Relaxed point defects in IrAlCl6 (P2/c)

Each is one defect in a periodic cell, named by the atoms that it adds and removes. Nearby atoms may have rearranged, and its site needn't be the most stable one. Unless it was free, the lattice is the bulk crystal's, which may come from another functional.

One Cl vacancy (Al6Cl35Ir6, charge -1), loosely relaxed in r2SCAN+rVV10:
47
Lattice="7.9713 0 -5.6382 0 -10.3345 0 -2.1975 0 -11.3263" pbc="T T T"
Ir 5.282 -9.617 -15.819
Al 5.339 -6.136 -15.689
Cl 6.124 -0.857 -14.309
Cl 3.496 -6.017 -14.214
Cl 6.232 -4.566 -14.179
Cl 3.425 -9.501 -14.019
Cl 3.372 -2.669 -14.016
Al 4.372 -4.391 -12.811
Ir 4.346 -0.914 -12.767
Cl 5.351 -2.693 -11.572
Cl -0.787 -5.825 -11.427
Cl 2.489 -4.481 -11.406
Cl -0.902 -2.547 -11.395
Cl 5.252 -9.608 -11.33
Cl 5.252 -5.947 -11.312
Cl 2.514 -0.843 -11.237
Cl 2.405 -7.747 -11.133
Ir 3.392 -9.476 -9.875
Al 3.381 -6.019 -9.93
Cl -1.526 -7.884 -9.04
Cl 4.344 -7.7 -8.65
Cl 1.505 -5.872 -8.544
Cl 4.268 -4.418 -8.493
Cl 1.544 -9.527 -8.393
Cl 4.274 -0.778 -8.442
Cl 1.44 -2.576 -8.276
Al 2.409 -4.317 -7.082
Ir 2.419 -0.863 -6.978
Cl 3.368 -2.644 -5.78
Cl 6.556 -4.496 -5.703
Cl 0.531 -4.437 -5.723
Cl 6.525 -7.78 -5.632
Cl 3.308 -5.89 -5.648
Cl 6.307 -0.88 -5.646
Cl 3.318 -9.573 -5.531
Cl 0.504 -7.712 -5.47
Cl 0.592 -0.783 -5.474
Al 1.439 -5.961 -4.233
Ir 1.443 -9.388 -4.091
Cl 2.417 -7.599 -2.937
Cl -0.425 -5.84 -2.898
Cl 2.357 -4.342 -2.847
Cl -0.428 -9.372 -2.656
Cl -0.449 -2.584 -2.742
Cl 2.306 -0.498 -2.445
Al 0.451 -4.192 -1.456
Ir 0.304 -0.709 -1.174

One Al vacancy (Al5Cl36Ir6, charge -3), loosely relaxed in r2SCAN+rVV10:
47
Lattice="7.9713 0 -5.6382 0 -10.3345 0 -2.1975 0 -11.3263" pbc="T T T"
Ir 5.292 -9.491 -15.553
Cl 3.429 -9.565 -14.124
Cl 6.174 -0.856 -14.114
Cl 3.285 -5.907 -14.021
Cl 6.258 -4.348 -13.973
Cl 3.33 -2.606 -13.948
Al 4.395 -4.442 -12.896
Ir 4.305 -0.89 -12.702
Cl -0.675 -5.903 -11.457
Cl -0.721 -2.609 -11.522
Cl 5.229 -2.605 -11.398
Cl -0.816 -9.569 -11.344
Cl 5.195 -9.514 -11.324
Cl 2.494 -4.368 -11.266
Cl 2.422 -0.743 -11.273
Cl 5.236 -5.923 -11.222
Cl 2.366 -7.691 -11.126
Ir 3.34 -9.419 -9.881
Al 3.358 -5.949 -9.932
Cl -1.631 -7.917 -8.583
Cl 4.298 -7.683 -8.624
Cl 1.489 -5.881 -8.514
Cl 4.262 -0.772 -8.512
Cl 1.473 -9.538 -8.441
Cl 4.274 -4.428 -8.432
Cl 1.437 -2.617 -8.318
Al 2.404 -4.347 -7.074
Ir 2.403 -0.877 -7.072
Cl 6.514 -4.351 -5.809
Cl 3.369 -2.618 -5.828
Cl 3.335 -9.54 -5.7
Cl 0.534 -4.432 -5.719
Cl 6.609 -0.86 -5.663
Cl 6.443 -7.918 -5.561
Cl 3.319 -5.886 -5.641
Cl 0.545 -0.775 -5.63
Cl 0.51 -7.687 -5.52
Ir 1.468 -9.422 -4.26
Al 1.453 -5.949 -4.215
Cl 2.443 -7.692 -3.02
Cl -0.426 -5.921 -2.925
Cl 2.321 -4.368 -2.89
Cl 2.388 -0.746 -2.868
Cl -0.388 -9.516 -2.817
Cl -0.418 -2.61 -2.741
Ir 0.505 -0.892 -1.44
Al 0.404 -4.439 -1.249

One Al vacancy (Al5Cl36Ir6, charge -2, atomic moments summing to 0.9 μB), loosely relaxed in r2SCAN+rVV10:
47
Lattice="7.9713 0 -5.6382 0 -10.3345 0 -2.1975 0 -11.3263" pbc="T T T"
Ir 5.293 -9.428 -15.553
Cl 6.141 -0.848 -14.173
Cl 3.419 -9.535 -14.125
Cl 3.317 -5.929 -14.049
Cl 6.259 -4.341 -13.986
Cl 3.317 -2.608 -13.963
Al 4.395 -4.449 -12.9
Ir 4.295 -0.891 -12.72
Cl -0.706 -2.612 -11.509
Cl -0.704 -5.929 -11.425
Cl 5.219 -2.597 -11.425
Cl -0.804 -9.539 -11.343
Cl 5.205 -9.535 -11.328
Cl 2.483 -4.388 -11.295
Cl 2.436 -0.756 -11.281
Cl 5.24 -5.91 -11.229
Cl 2.377 -7.701 -11.133
Ir 3.35 -9.427 -9.886
Al 3.355 -5.944 -9.937
Cl -1.659 -7.909 -8.598
Cl 4.305 -7.69 -8.635
Cl 1.489 -5.883 -8.518
Cl 4.269 -0.776 -8.505
Cl 1.486 -9.537 -8.447
Cl 4.269 -4.428 -8.438
Cl 1.436 -2.613 -8.319
Al 2.403 -4.348 -7.074
Ir 2.403 -0.881 -7.073
Cl 6.518 -4.345 -5.798
Cl 3.369 -2.615 -5.826
Cl 3.322 -9.54 -5.695
Cl 0.536 -4.432 -5.711
Cl 3.319 -5.885 -5.632
Cl 0.539 -0.777 -5.638
Cl 6.64 -0.849 -5.606
Cl 6.472 -7.911 -5.547
Cl 0.503 -7.693 -5.51
Ir 1.458 -9.428 -4.257
Al 1.454 -5.945 -4.211
Cl 2.432 -7.701 -3.013
Cl -0.432 -5.911 -2.917
Cl 2.326 -4.387 -2.857
Cl 2.372 -0.757 -2.862
Cl -0.395 -9.536 -2.814
Cl -0.412 -2.599 -2.716
Ir 0.514 -0.893 -1.422
Al 0.41 -4.449 -1.247

One Ir vacancy (Al6Cl36Ir5, charge -3), loosely relaxed in r2SCAN+rVV10:
47
Lattice="7.9713 0 -5.6382 0 -10.3345 0 -2.1975 0 -11.3263" pbc="T T T"
Al 5.295 -6.264 -15.554
Cl 6.172 -4.39 -14.16
Cl 3.42 -5.893 -14.099
Cl 3.336 -9.584 -14.004
Cl 3.354 -2.609 -13.956
Cl 6.247 -0.851 -14.003
Al 4.384 -4.295 -12.784
Ir 4.331 -0.876 -12.71
Cl -0.718 -9.584 -11.462
Cl -0.738 -2.609 -11.511
Cl -0.804 -5.893 -11.369
Cl 5.302 -2.675 -11.434
Cl 5.207 -9.533 -11.319
Cl 5.236 -5.916 -11.279
Cl 2.476 -4.42 -11.313
Cl 2.435 -0.78 -11.244
Cl 2.371 -7.684 -11.122
Ir 3.345 -9.437 -9.892
Al 3.376 -5.999 -9.918
Cl 4.33 -7.685 -8.637
Cl -1.573 -7.607 -8.633
Cl 1.506 -5.881 -8.504
Cl 4.284 -4.43 -8.451
Cl 4.264 -0.77 -8.513
Cl 1.478 -9.561 -8.447
Cl 1.437 -2.635 -8.314
Al 2.407 -4.324 -7.07
Ir 2.407 -0.885 -7.069
Cl 3.378 -2.635 -5.827
Cl 6.54 -0.85 -5.777
Cl 3.338 -9.56 -5.693
Cl 0.53 -4.43 -5.691
Cl 3.309 -5.881 -5.637
Cl 6.612 -4.39 -5.622
Cl 0.549 -0.77 -5.627
Cl 0.487 -7.686 -5.505
Cl 6.386 -7.607 -5.509
Ir 1.471 -9.438 -4.25
Al 1.438 -5.999 -4.223
Cl 2.443 -7.683 -3.02
Cl -0.422 -5.914 -2.863
Cl 2.38 -0.78 -2.897
Cl -0.391 -9.53 -2.821
Cl 2.337 -4.418 -2.829
Cl -0.488 -2.673 -2.708
Al 0.429 -4.293 -1.359
Ir 0.484 -0.875 -1.431

One Ir vacancy (Al6Cl36Ir5, charge -2, atomic moments summing to 0.9 μB), loosely relaxed in r2SCAN+rVV10:
47
Lattice="7.9713 0 -5.6382 0 -10.3345 0 -2.1975 0 -11.3263" pbc="T T T"
Al 5.296 -6.275 -15.55
Cl 6.165 -4.393 -14.153
Cl 3.278 -9.631 -14.07
Cl 3.416 -5.904 -14.118
Cl 6.185 -0.853 -14.065
Cl 3.335 -2.619 -13.987
Al 4.371 -4.317 -12.791
Ir 4.307 -0.857 -12.778
Cl -0.72 -2.621 -11.481
Cl 5.272 -2.627 -11.469
Cl -0.662 -9.634 -11.398
Cl 5.191 -9.507 -11.381
Cl -0.799 -5.904 -11.349
Cl 5.238 -5.892 -11.278
Cl 2.474 -4.417 -11.329
Cl 2.458 -0.794 -11.269
Cl 2.377 -7.687 -11.135
Ir 3.353 -9.438 -9.909
Al 3.374 -5.986 -9.917
Cl 4.332 -7.695 -8.659
Cl -1.589 -7.631 -8.625
Cl 1.495 -9.547 -8.458
Cl 1.506 -5.879 -8.511
Cl 4.27 -0.766 -8.515
Cl 4.285 -4.426 -8.45
Cl 1.439 -2.622 -8.316
Al 2.407 -4.326 -7.071
Ir 2.407 -0.874 -7.073
Cl 3.374 -2.622 -5.826
Cl 3.318 -9.548 -5.684
Cl 0.529 -4.428 -5.692
Cl 6.602 -0.858 -5.713
Cl 3.309 -5.879 -5.631
Cl 6.617 -4.397 -5.632
Cl 0.547 -0.766 -5.626
Cl 0.484 -7.697 -5.483
Cl 6.408 -7.634 -5.509
Ir 1.461 -9.438 -4.23
Al 1.441 -5.987 -4.225
Cl 2.438 -7.687 -3.007
Cl -0.423 -5.894 -2.864
Cl 2.356 -0.795 -2.872
Cl -0.378 -9.508 -2.76
Cl 2.34 -4.418 -2.812
Cl -0.456 -2.629 -2.674
Al 0.442 -4.318 -1.351
Ir 0.507 -0.858 -1.363

One interstitial Cl atom (Al6Cl37Ir6, charge +1), loosely relaxed in r2SCAN+rVV10:
49
Lattice="7.9713 0 -5.6382 0 -10.3345 0 -2.1975 0 -11.3263" pbc="T T T"
Al 5.251 -6.045 -15.681
Ir 5.239 -9.456 -15.639
Cl 6.18 -7.715 -14.378
Cl 3.327 -9.622 -14.257
Cl 3.297 -5.966 -14.307
Cl 6.185 -0.713 -14.2
Cl 6.11 -4.522 -14.14
Cl 3.463 -2.614 -13.847
Al 4.2 -4.549 -12.864
Ir 4.34 -0.726 -12.733
Cl -0.752 -2.628 -11.496
Cl -0.834 -9.544 -11.375
Cl 5.066 -9.219 -11.445
Cl 5.095 -6.205 -11.362
Cl 2.444 -4.476 -11.36
Cl -0.822 -5.912 -11.338
Cl 2.46 -0.725 -11.308
Cl 5.707 -1.656 -11.189
Cl 2.193 -7.693 -11.075
Cl 5.567 -3.774 -11.113
Ir 3.292 -9.388 -9.886
Al 3.188 -6.039 -9.814
Cl 4.217 -7.683 -8.586
Cl 1.386 -5.838 -8.454
Cl 4.291 -0.699 -8.521
Cl 1.481 -9.572 -8.419
Cl 4.238 -4.5 -8.45
Cl 1.481 -2.599 -8.294
Ir 2.475 -0.865 -7.051
Al 2.435 -4.297 -7.026
Cl 3.483 -2.607 -5.833
Cl 3.373 -9.521 -5.666
Cl 6.572 -4.431 -5.719
Cl 6.575 -0.818 -5.684
Cl 6.482 -7.734 -5.594
Cl 3.343 -5.904 -5.634
Cl 0.629 -4.386 -5.633
Cl 0.664 -0.783 -5.591
Cl 0.527 -7.7 -5.494
Ir 1.511 -9.425 -4.226
Al 1.498 -6.009 -4.227
Cl 2.443 -7.686 -2.958
Cl -0.412 -5.884 -2.895
Cl -0.388 -9.549 -2.84
Cl 2.384 -4.42 -2.792
Cl 2.39 -0.771 -2.834
Cl -0.463 -2.624 -2.704
Al 0.498 -4.322 -1.447
Ir 0.495 -0.891 -1.442

One interstitial Cl atom (Al6Cl37Ir6, charge -1), relaxed in r2SCAN+rVV10:
49
Lattice="7.9713 0 -5.6382 0 -10.3345 0 -2.1975 0 -11.3263" pbc="T T T"
Ir 4.89 -9.225 -15.345
Al 4.972 -6.243 -15.349
Cl 6.221 -4.671 -14.152
Cl 6.192 -0.542 -14.231
Cl 3.104 -9.934 -13.982
Cl 3.171 -5.645 -14.021
Cl 3.563 -2.644 -13.955
Cl 5.404 -7.745 -13.624
Al 4.47 -4.31 -12.665
Ir 4.462 -0.95 -12.659
Cl -0.062 -9.842 -11.767
Cl -0.192 -5.523 -11.635
Cl 5.631 -2.651 -11.531
Cl -0.713 -2.541 -11.541
Cl 5.357 -9.668 -11.183
Cl 2.538 -7.726 -11.167
Cl 5.343 -5.867 -11.182
Cl 2.686 -4.282 -11.205
Cl 2.687 -0.984 -11.133
Cl -1.598 -7.721 -10.738
Ir 3.442 -9.487 -9.863
Al 3.432 -6.011 -9.876
Cl 4.367 -7.716 -8.613
Cl 1.516 -5.922 -8.582
Cl 1.496 -9.557 -8.538
Cl 4.31 -4.454 -8.396
Cl 1.395 -2.654 -8.394
Cl 4.301 -0.811 -8.444
Cl 7.318 -2.628 -8.157
Al 2.365 -4.328 -7.133
Ir 2.352 -0.905 -7.136
Cl 3.323 -2.628 -5.874
Cl 3.246 -9.565 -5.794
Cl 0.476 -4.452 -5.802
Cl 0.457 -0.732 -5.752
Cl 3.258 -5.881 -5.71
Cl 6.719 -0.509 -5.677
Cl 6.741 -4.644 -5.616
Cl 0.436 -7.659 -5.541
Cl 5.633 -7.718 -5.024
Ir 1.409 -9.431 -4.343
Al 1.419 -5.966 -4.288
Cl 2.419 -7.692 -3.095
Cl 2.284 -4.213 -3.111
Cl 2.241 -0.937 -3.139
Cl -0.373 -9.477 -2.828
Cl -0.362 -5.887 -2.836
Ir 0.576 -0.836 -1.483
Al 0.62 -4.283 -1.433

One interstitial Al atom (Al7Cl36Ir6, charge +3), loosely relaxed in r2SCAN+rVV10:
49
Lattice="7.9713 0 -5.6382 0 -10.3345 0 -2.1975 0 -11.3263" pbc="T T T"
Ir 5.311 -9.425 -15.562
Al 5.305 -6.121 -15.583
Al 5.316 -2.67 -15.559
Cl 6.283 -4.278 -14.234
Cl 6.227 -0.861 -14.243
Cl 3.483 -9.507 -14.077
Cl 3.536 -5.875 -14.131
Cl 3.456 -2.578 -14.144
Ir 4.355 -0.885 -12.725
Al 4.305 -4.465 -12.501
Cl 5.295 -2.677 -11.513
Cl -0.83 -9.51 -11.405
Cl -0.886 -5.865 -11.366
Cl 5.28 -9.617 -11.319
Cl 5.309 -5.977 -11.265
Cl 2.428 -4.471 -11.337
Cl -0.795 -2.577 -11.341
Cl 2.512 -0.813 -11.318
Cl 2.435 -7.742 -11.143
Ir 3.402 -9.491 -9.893
Al 3.361 -6.103 -9.822
Cl -1.625 -7.716 -8.705
Cl 4.364 -7.779 -8.619
Cl 1.541 -9.588 -8.467
Cl 1.486 -5.937 -8.508
Cl 4.29 -4.481 -8.494
Cl 4.298 -0.831 -8.507
Cl 1.464 -2.655 -8.343
Al 2.428 -4.353 -7.092
Ir 2.432 -0.928 -7.074
Cl 3.398 -2.669 -5.826
Cl 3.332 -9.599 -5.677
Cl 3.366 -5.95 -5.68
Cl 0.564 -4.49 -5.688
Cl 0.493 -7.796 -5.553
Cl 6.532 -4.286 -5.553
Cl 6.593 -0.862 -5.554
Cl 0.565 -0.848 -5.642
Cl 6.473 -7.731 -5.476
Al 1.497 -6.113 -4.367
Ir 1.46 -9.498 -4.268
Cl 2.419 -7.736 -3.025
Cl -0.452 -5.975 -2.913
Cl 2.432 -4.464 -2.85
Cl -0.419 -9.617 -2.841
Cl 2.346 -0.806 -2.828
Cl -0.446 -2.676 -2.645
Al 0.561 -4.461 -1.693
Ir 0.497 -0.887 -1.428

One interstitial Al atom (Al7Cl36Ir6, charge +2, atomic moments summing to 0.9 μB), loosely relaxed in r2SCAN+rVV10:
49
Lattice="7.9713 0 -5.6382 0 -10.3345 0 -2.1975 0 -11.3263" pbc="T T T"
Ir 5.323 -9.39 -15.597
Al 5.249 -6.224 -15.615
Al 5.385 -2.637 -15.505
Cl 3.488 -5.89 -14.15
Cl 6.244 -4.368 -14.211
Cl 3.543 -9.555 -14.098
Cl 3.46 -2.61 -14.128
Ir 4.378 -0.923 -12.724
Al 4.32 -4.484 -12.549
Cl 5.251 -2.733 -11.454
Cl -0.796 -9.503 -11.408
Cl -0.892 -5.877 -11.36
Cl 2.489 -0.783 -11.357
Cl 5.278 -9.632 -11.323
Cl 5.29 -6.009 -11.271
Cl 2.436 -4.492 -11.343
Cl -0.743 -2.585 -11.349
Cl 2.426 -7.741 -11.148
Ir 3.392 -9.494 -9.909
Al 3.364 -6.102 -9.835
Cl -1.634 -7.685 -8.696
Cl 4.355 -7.786 -8.626
Cl 1.522 -9.589 -8.489
Cl 1.495 -5.941 -8.502
Cl 4.295 -4.495 -8.48
Cl 4.288 -0.837 -8.525
Cl 1.484 -2.663 -8.353
Cl -1.629 -1.137 -8.433
Al 2.423 -4.353 -7.084
Ir 2.424 -0.915 -7.09
Cl 3.387 -2.651 -5.831
Cl 3.321 -9.574 -5.704
Cl 3.335 -5.919 -5.655
Cl 0.547 -4.462 -5.693
Cl 6.325 -7.501 -5.64
Cl 6.587 -4.201 -5.577
Cl 0.565 -0.822 -5.648
Cl 0.482 -7.764 -5.538
Cl 6.659 -0.888 -5.528
Ir 1.463 -9.476 -4.271
Al 1.467 -6.07 -4.327
Cl 2.417 -7.717 -3.027
Cl -0.459 -5.945 -2.913
Cl 2.372 -0.787 -2.851
Cl -0.397 -9.605 -2.822
Cl 2.397 -4.454 -2.822
Cl -0.422 -2.657 -2.662
Al 0.515 -4.436 -1.615
Ir 0.536 -0.881 -1.422

One interstitial Ir atom (Al6Cl36Ir7, charge +3), loosely relaxed in r2SCAN+rVV10:
49
Lattice="7.9713 0 -5.6382 0 -10.3345 0 -2.1975 0 -11.3263" pbc="T T T"
Ir 5.296 -9.411 -15.554
Al 5.296 -6.129 -15.554
Ir 5.296 -2.622 -15.555
Cl 6.241 -4.305 -14.202
Cl 6.195 -0.86 -14.224
Cl 3.459 -9.502 -14.077
Cl 3.507 -5.87 -14.134
Cl 3.445 -2.58 -14.081
Ir 4.324 -0.858 -12.687
Al 4.295 -4.431 -12.505
Cl 5.28 -2.641 -11.48
Cl -0.838 -9.503 -11.392
Cl -0.825 -2.58 -11.388
Cl 5.248 -9.568 -11.305
Cl -0.886 -5.871 -11.335
Cl 2.415 -4.432 -11.331
Cl 2.476 -0.77 -11.293
Cl 5.285 -5.944 -11.25
Cl 2.407 -7.698 -11.127
Ir 3.372 -9.447 -9.876
Al 3.339 -6.058 -9.808
Cl -1.646 -7.722 -8.671
Cl 4.337 -7.736 -8.604
Cl 1.505 -9.546 -8.458
Cl 1.468 -5.897 -8.487
Cl 4.269 -4.437 -8.476
Cl 4.278 -0.788 -8.496
Cl 1.435 -2.617 -8.328
Al 2.407 -4.31 -7.071
Ir 2.406 -0.882 -7.072
Cl 3.378 -2.616 -5.815
Cl 3.307 -9.546 -5.685
Cl 3.347 -5.896 -5.653
Cl 0.545 -4.437 -5.667
Cl 6.545 -4.305 -5.58
Cl 6.59 -0.859 -5.555
Cl 0.536 -0.787 -5.647
Cl 0.476 -7.734 -5.537
Cl 6.462 -7.722 -5.471
Ir 1.441 -9.446 -4.268
Al 1.475 -6.058 -4.332
Cl 2.408 -7.698 -3.015
Cl -0.471 -5.945 -2.89
Cl 2.335 -0.77 -2.851
Cl -0.433 -9.568 -2.836
Cl 2.397 -4.431 -2.811
Cl -0.466 -2.64 -2.661
Al 0.518 -4.43 -1.636
Ir 0.49 -0.857 -1.452

One interstitial Ir atom (Al6Cl36Ir7, charge +2, atomic moments summing to 0.9 μB), loosely relaxed in r2SCAN+rVV10:
49
Lattice="7.9713 0 -5.6382 0 -10.3345 0 -2.1975 0 -11.3263" pbc="T T T"
Al 5.244 -6.103 -15.631
Ir 5.287 -2.656 -15.552
Ir 5.327 -9.403 -15.513
Cl 3.455 -5.839 -14.181
Cl 6.211 -4.361 -14.203
Cl 3.487 -9.473 -14.038
Cl 3.493 -2.542 -14.047
Cl 6.302 -0.63 -14.032
Ir 4.368 -0.832 -12.659
Al 4.316 -4.401 -12.578
Cl 5.31 -2.64 -11.474
Cl -0.807 -9.53 -11.355
Cl -0.875 -5.903 -11.358
Cl 2.434 -4.424 -11.357
Cl -0.83 -2.633 -11.408
Cl 5.255 -9.534 -11.251
Cl 5.261 -5.939 -11.282
Cl 2.486 -0.78 -11.271
Cl 2.398 -7.704 -11.129
Ir 3.365 -9.438 -9.857
Al 3.338 -6.037 -9.849
Cl -1.676 -7.644 -8.68
Cl 4.324 -7.707 -8.605
Cl 1.466 -5.889 -8.517
Cl 4.257 -4.426 -8.496
Cl 4.274 -0.779 -8.482
Cl 1.499 -9.546 -8.441
Cl 1.426 -2.616 -8.326
Al 2.398 -4.317 -7.086
Ir 2.402 -0.889 -7.062
Cl 6.495 -4.526 -5.772
Cl 3.378 -2.633 -5.822
Cl 3.313 -9.563 -5.672
Cl 3.321 -5.907 -5.668
Cl 0.531 -4.448 -5.697
Cl 0.547 -0.808 -5.615
Cl 0.486 -7.752 -5.54
Cl 6.463 -7.774 -5.496
Cl 6.645 -0.851 -5.493
Ir 1.45 -9.455 -4.25
Al 1.458 -6.051 -4.325
Cl 2.418 -7.698 -3.019
Cl -0.469 -5.963 -2.948
Cl -0.414 -9.559 -2.805
Cl 2.341 -4.434 -2.823
Cl 2.346 -0.78 -2.837
Cl -0.485 -2.627 -2.655
Al 0.447 -4.447 -1.595
Ir 0.502 -0.869 -1.426

Cl in place of one Al atom (Al5Cl37Ir6, charge -2), loosely relaxed in r2SCAN+rVV10:
48
Lattice="7.9713 0 -5.6382 0 -10.3345 0 -2.1975 0 -11.3263" pbc="T T T"
Ir 5.301 -9.593 -15.451
Cl 6.245 -7.895 -14.222
Cl 3.44 -9.634 -14.018
Cl 6.208 -4.409 -13.992
Cl 6.236 -0.856 -14.007
Cl 3.201 -5.936 -13.887
Cl 3.347 -2.621 -13.882
Al 4.394 -4.476 -12.825
Ir 4.348 -0.942 -12.604
Cl -0.536 -2.532 -11.557
Cl -0.574 -5.779 -11.506
Cl 5.297 -2.666 -11.349
Cl 5.239 -9.57 -11.227
Cl -0.804 -9.548 -11.246
Cl 5.249 -5.957 -11.175
Cl 2.532 -4.344 -11.196
Cl 2.465 -0.791 -11.195
Cl 2.392 -7.718 -11.091
Al 3.366 -5.963 -9.894
Ir 3.357 -9.436 -9.825
Cl 4.302 -7.689 -8.571
Cl 1.474 -5.877 -8.518
Cl 1.466 -9.522 -8.418
Cl 4.284 -4.429 -8.375
Cl 4.262 -0.777 -8.434
Cl 1.42 -2.594 -8.32
Al 2.367 -4.322 -7.093
Ir 2.366 -0.87 -7.044
Cl 6.706 -4.003 -5.798
Cl 3.332 -2.611 -5.798
Cl 3.25 -9.515 -5.684
Cl 3.24 -5.902 -5.668
Cl 0.496 -4.395 -5.742
Cl 6.201 -8.42 -5.591
Cl 6.433 -6.279 -5.621
Cl 6.711 -1.009 -5.575
Cl 0.514 -0.746 -5.594
Cl 0.416 -7.661 -5.484
Al 1.418 -5.914 -4.262
Ir 1.419 -9.374 -4.226
Cl 2.394 -7.628 -3.014
Cl 2.401 -4.308 -2.978
Cl -0.403 -5.764 -2.914
Cl -0.292 -2.526 -2.769
Cl 2.433 -0.63 -2.831
Cl -0.401 -9.477 -2.748
Al 0.654 -4.289 -1.393
Ir 0.578 -0.837 -1.405

Cl in place of one Al atom (Al5Cl37Ir6, charge -4), loosely relaxed in r2SCAN+rVV10:
48
Lattice="7.9713 0 -5.6382 0 -10.3345 0 -2.1975 0 -11.3263" pbc="T T T"
Ir 5.331 -9.635 -15.553
Cl 4.851 -5.843 -15.343
Cl 3.404 -9.763 -14.218
Cl 6.177 -0.954 -14.08
Cl 3.432 -2.8 -13.761
Al 4.533 -4.897 -13.516
Cl 2.595 -5.917 -13.419
Ir 4.343 -0.947 -12.622
Cl -0.734 -5.928 -11.709
Cl -0.694 -2.65 -11.606
Cl 5.106 -9.408 -11.396
Cl 5.053 -5.837 -11.351
Cl -0.738 -9.667 -11.283
Cl 2.441 -0.77 -11.219
Cl 2.235 -7.734 -11.034
Cl 5.365 -2.287 -11.045
Cl 2.151 -4.211 -10.89
Al 3.198 -5.862 -9.996
Ir 3.335 -9.406 -9.853
Cl 4.304 -7.62 -8.695
Cl -1.519 -8.178 -8.475
Cl 4.259 -4.443 -8.477
Cl 4.327 -0.715 -8.459
Cl 1.507 -9.54 -8.377
Cl 1.491 -5.969 -8.335
Cl 1.506 -2.576 -8.265
Cl -1.45 -4.021 -7.896
Al 2.473 -4.342 -7.073
Ir 2.473 -0.853 -7.027
Cl 6.442 -4.075 -6.289
Cl 6.457 -8.227 -5.752
Cl 3.453 -2.605 -5.812
Cl 3.4 -9.497 -5.689
Cl 0.643 -4.395 -5.69
Cl 6.695 -0.981 -5.675
Cl 0.571 -7.681 -5.564
Cl 3.434 -5.863 -5.607
Cl 0.589 -0.763 -5.629
Ir 1.512 -9.401 -4.28
Al 1.527 -5.943 -4.266
Cl -0.421 -5.896 -3.084
Cl 2.461 -7.677 -3.043
Cl 2.309 -4.273 -2.982
Cl -0.296 -2.471 -2.962
Cl 2.467 -0.686 -2.866
Cl -0.318 -9.472 -2.815
Al 0.435 -4.378 -1.472
Ir 0.569 -0.892 -1.481

Cl in place of one Al atom (Al5Cl37Ir6, charge -1, atomic moments summing to 0.9 μB), loosely relaxed in r2SCAN+rVV10:
48
Lattice="7.9713 0 -5.6382 0 -10.3345 0 -2.1975 0 -11.3263" pbc="T T T"
Ir 5.292 -9.574 -15.459
Cl 6.12 -7.837 -14.299
Cl 3.413 -9.645 -14.052
Cl 6.22 -4.402 -13.961
Cl 6.222 -0.839 -14.031
Cl 3.248 -5.959 -13.879
Cl 3.36 -2.629 -13.878
Al 4.407 -4.482 -12.782
Ir 4.343 -0.93 -12.618
Cl -0.552 -5.788 -11.472
Cl -0.523 -2.533 -11.549
Cl 5.231 -9.554 -11.252
Cl -0.811 -9.524 -11.264
Cl 5.302 -2.619 -11.339
Cl 5.27 -5.933 -11.152
Cl 2.547 -4.345 -11.205
Cl 2.467 -0.788 -11.214
Cl 2.404 -7.709 -11.099
Al 3.368 -5.957 -9.875
Ir 3.359 -9.432 -9.838
Cl 4.304 -7.697 -8.576
Cl 1.474 -5.878 -8.517
Cl 1.464 -9.525 -8.439
Cl 4.283 -4.431 -8.365
Cl 4.253 -0.779 -8.442
Cl 1.416 -2.603 -8.326
Al 2.362 -4.325 -7.085
Ir 2.354 -0.873 -7.055
Cl 3.325 -2.602 -5.801
Cl 3.231 -9.512 -5.696
Cl 3.243 -5.912 -5.667
Cl 0.502 -4.399 -5.722
Cl 6.741 -4.026 -5.725
Cl 6.189 -8.416 -5.648
Cl 6.441 -6.211 -5.598
Cl 0.497 -0.753 -5.614
Cl 0.4 -7.669 -5.481
Cl 6.729 -1.009 -5.549
Al 1.43 -5.922 -4.259
Ir 1.401 -9.388 -4.243
Cl 2.383 -7.654 -3.014
Cl 2.438 -4.329 -2.963
Cl -0.382 -5.766 -2.884
Cl -0.418 -9.513 -2.764
Cl 2.409 -0.646 -2.84
Cl -0.294 -2.552 -2.733
Al 0.709 -4.314 -1.394
Ir 0.575 -0.85 -1.402

Cl in place of one Al atom (Al5Cl37Ir6, charge -3, atomic moments summing to 0.9 μB), loosely relaxed in r2SCAN+rVV10:
48
Lattice="7.9713 0 -5.6382 0 -10.3345 0 -2.1975 0 -11.3263" pbc="T T T"
Ir 5.279 -9.609 -15.543
Cl 4.985 -5.809 -15.366
Cl 3.365 -9.781 -14.198
Cl 6.259 -8.079 -14.169
Cl 6.168 -0.935 -14.102
Cl 3.432 -2.817 -13.779
Cl 2.681 -5.982 -13.521
Al 4.555 -4.87 -13.465
Ir 4.339 -0.967 -12.623
Cl -0.669 -5.921 -11.71
Cl -0.66 -2.626 -11.594
Cl 5.119 -9.447 -11.384
Cl 5.102 -5.843 -11.378
Cl -0.784 -9.618 -11.289
Cl 2.45 -0.789 -11.213
Cl 2.267 -7.735 -11.053
Cl 5.37 -2.32 -11.066
Cl 2.227 -4.238 -10.947
Al 3.234 -5.874 -9.986
Ir 3.341 -9.414 -9.857
Cl 4.324 -7.63 -8.707
Cl 4.293 -4.457 -8.457
Cl 4.321 -0.718 -8.451
Cl 1.505 -9.534 -8.388
Cl 1.501 -5.961 -8.364
Cl 1.524 -2.587 -8.289
Cl -1.44 -3.974 -7.955
Al 2.474 -4.345 -7.078
Ir 2.458 -0.86 -7.033
Cl 6.509 -4.1 -6.178
Cl 3.443 -2.605 -5.814
Cl 3.355 -9.499 -5.68
Cl 0.629 -4.399 -5.703
Cl 6.411 -8.164 -5.637
Cl 0.53 -7.682 -5.558
Cl 3.414 -5.877 -5.612
Cl 6.687 -0.986 -5.641
Cl 0.569 -0.774 -5.635
Ir 1.471 -9.406 -4.275
Al 1.505 -5.942 -4.272
Cl -0.425 -5.869 -3.055
Cl 2.415 -7.681 -3.035
Cl 2.33 -4.278 -2.987
Cl -0.318 -2.5 -2.904
Cl 2.429 -0.688 -2.864
Cl -0.369 -9.499 -2.817
Al 0.493 -4.37 -1.472
Ir 0.552 -0.889 -1.465
